Relaxed surfaces of Be3Cu (R3m)

Miller indices refer to the conventional cell with roughly a = 4.2 Å, c = 20.4 Å. A slab's termination, or an adsorbate's site, needn't be the most stable one. Unless it was free, the lattice is the bulk crystal's, which may come from another functional.

A (01-12) slab with OH added as an adsorbate (Be54Cu18HO), relaxed in r2SCAN with the first 36 atoms held:
74
Lattice="4.1884 7.2498 0 -4.1884 7.2498 0 0 0 23.119" pbc="T T F"
Cu 0 1.203 6.024
Cu 0 8.453 6.024
Be -2.094 4.812 6.149
Be 2.094 4.812 6.149
Be 0 3.631 6.167
Be -2.094 7.235 6.161
Be 2.094 7.235 6.161
Be 0 10.881 6.167
Cu 0 5.977 6.735
Cu -2.094 9.744 6.698
Cu 2.094 9.744 6.698
Cu 0 13.226 6.735
Be 0 2.42 7.949
Be -2.094 6.043 7.949
Be 2.094 6.043 7.949
Be -3.135 7.843 7.941
Be -1.053 7.843 7.941
Be 1.053 7.843 7.941
Be 3.135 7.843 7.941
Be 0 9.67 7.949
Be -1.041 4.224 7.959
Be 1.041 4.224 7.959
Be -1.041 11.474 7.959
Be 1.041 11.474 7.959
Be 0 6.039 9.24
Cu -2.094 9.657 9.242
Cu 2.094 9.657 9.242
Be 0 13.289 9.24
Be 0 1.198 9.67
Be -2.094 4.834 9.666
Be 2.094 4.834 9.666
Be 0 8.448 9.67
Cu 0 3.679 10.075
Cu -2.094 7.206 10.109
Cu 2.094 7.206 10.109
Cu 0 10.929 10.075
Be -1.041 1.814 11.38
Be 2.086 3.629 11.384
Be -3.142 5.438 11.391
Be -1.048 5.43 11.38
Be 1.044 5.448 11.372
Be 3.141 5.436 11.388
Be -0.018 7.245 11.376
Be 1.056 9.043 11.384
Be -3.129 9.056 11.37
Be -1.039 9.071 11.379
Be 2.084 10.867 11.376
Be -0.002 14.493 11.38
Be -2.083 7.224 12.643
Be 2.104 7.264 12.639
Cu 0.003 3.623 12.665
Cu -0.024 10.871 12.674
Be -0.022 6.016 13.152
Be -2.1 9.696 13.166
Be 2.119 9.674 13.167
Be -0.004 13.284 13.181
Cu 0.057 1.16 13.342
Cu -2.099 4.857 13.38
Cu 2.066 4.943 13.383
Cu 0.003 8.39 13.359
Be 1.242 6.424 14.837
Be -2.441 8.396 14.835
Be 1.198 10.648 14.848
Be -0.833 2.48 14.928
Be -0.488 4.921 14.934
Be -2.876 6.29 14.92
Be 3.277 7.095 14.885
Be -0.479 11.998 14.896
Be 1.484 3.465 14.964
Be -0.829 7.073 14.983
Be 1.555 8.489 15.011
Be -0.734 9.793 14.972
O 0.044 3.602 15.818
H 0.031 3.597 16.781
